Relaxed structures: Hg0.1875Cd0.8125S/Hg0.125Zn0.875S0.125Se0.875 on GaAs(001)

Each layer is strained to the substrate's lattice, and an alloy is one quasirandom cell.

Bulk Hg0.1875Cd0.8125S, strained in its (001) plane (Hg0.1875Cd0.8125S), relaxed in r2SCAN+rVV10:
{"group": "Pmm2", "cell": {"a": 7.992, "b": 7.992, "c": 12.394}, "sites": [["Cd", "1b", 0, 0.5, 0.063], ["Cd", "1c", 0.5, 0, 0.0621], ["Cd", "1c", 0.5, 0, 0.5621], ["Cd", "1d", 0.5, 0.5, 0.0624], ["Cd", "1d", 0.5, 0.5, 0.5622], ["Cd", "4i", 0.2506, 0.25, 0.8128], ["Cd", "4i", 0.2513, 0.2506, 0.3122], ["Hg", "1a", 0, 0, 0.0626], ["Hg", "1a", 0, 0, 0.5628], ["Hg", "1b", 0, 0.5, 0.5628], ["S", "2e", 0.252, 0, 0.6885], ["S", "2e", 0.2522, 0, 0.1883], ["S", "2f", 0.2503, 0.5, 0.1872], ["S", "2f", 0.252, 0.5, 0.6884], ["S", "2g", 0, 0.2501, 0.4354], ["S", "2g", 0, 0.252, 0.9366], ["S", "2h", 0.5, 0.25, 0.9379], ["S", "2h", 0.5, 0.2501, 0.4377]]}

A superlattice of the two layers (20 Cd, 7 Hg, 27 S, 21 Se and 21 Zn atoms), relaxed in r2SCAN:
96
Lattice="7.9917 0 0 0 7.9917 0 0 0 35.6692" pbc="T T T"
Cd 4.006 0.015 0.793
Hg 7.987 0.022 0.754
Cd 0.015 3.975 0.763
Cd 3.989 3.982 0.839
S 2.006 0.008 2.338
S 5.993 0.009 2.349
S 1.98 3.991 2.349
S 6.02 3.989 2.33
Cd 2.004 1.994 3.895
Cd 5.995 2.004 3.894
Cd 2.004 6.001 3.88
Cd 5.997 5.989 3.877
S 0.004 2.002 5.426
S 4 2.004 5.442
S 0.004 5.994 5.415
S 4.001 5.993 5.429
Hg 0.007 4.002 7.006
Cd 3.999 4.003 6.984
Hg 0.005 7.991 6.997
Cd 4 7.991 6.974
S 2.021 0.002 8.549
S 5.98 0.002 8.546
S 2.022 4.001 8.559
S 5.98 4.001 8.555
Cd 1.997 1.996 10.095
Cd 6.001 1.996 10.09
Cd 1.997 6.002 10.098
Cd 6.002 6.003 10.093
S 0.001 2.013 11.641
S 4.001 1.985 11.631
S 0.001 5.984 11.644
S 4.001 6.013 11.632
Cd 4.004 3.999 13.14
Cd 3.998 0.003 13.191
Hg 7.991 0.003 13.214
Cd 7.981 3.998 13.211
S 2.025 3.998 14.699
S 5.963 4 14.727
S 2.022 0.001 14.769
S 5.969 0 14.774
Cd 2.038 2.028 16.27
Cd 5.945 2.015 16.291
Cd 2.033 5.967 16.273
Cd 5.947 5.981 16.299
S 0.003 2.121 17.748
S 0.004 5.867 17.764
S 3.981 1.988 17.897
S 3.978 6.007 17.905
Zn 3.986 3.993 19.142
Zn 7.988 3.985 19.125
Hg 0.036 0.004 19.167
Zn 3.932 0.006 19.178
Se 1.986 3.981 20.549
S 2.112 0.015 20.642
Se 5.995 3.987 20.557
Se 5.874 0.008 20.656
Zn 2.015 6.033 21.89
Zn 2.014 1.959 21.955
Zn 5.984 2.024 22.021
Zn 5.981 5.967 21.989
Se 0.036 6.003 23.33
Se 0.02 1.989 23.401
Se 3.979 1.998 23.411
Se 3.96 5.991 23.352
Zn 0.035 4.027 24.778
Zn 3.965 4.018 24.766
Zn 0.03 7.96 24.798
Zn 3.967 7.967 24.785
Se 5.978 4.126 26.114
Se 5.983 7.846 26.14
Se 2.021 4.011 26.224
Se 2.009 7.977 26.257
Zn 2.027 2.015 27.624
Hg 5.953 1.993 27.642
Zn 2.082 5.976 27.687
Zn 5.901 5.976 27.708
Se 0.001 5.883 28.984
Se 0.124 2.099 29.113
S 3.981 6.005 29.097
Se 3.86 1.981 29.221
Zn 3.971 4.085 30.477
Zn 3.912 7.899 30.533
Zn 0.026 4.031 30.559
Hg 0.059 7.943 30.612
Se 5.975 4.016 31.904
Se 2.021 4.037 31.96
Se 5.848 7.972 32.023
S 2.146 7.957 32.068
Zn 2.047 1.96 33.301
Zn 5.959 2.028 33.348
Zn 2.033 6.034 33.385
Zn 5.965 5.964 33.394
Se 0.017 2.011 34.677
Se 0.005 5.981 34.737
Se 3.99 2.019 34.778
Se 3.997 5.974 34.82
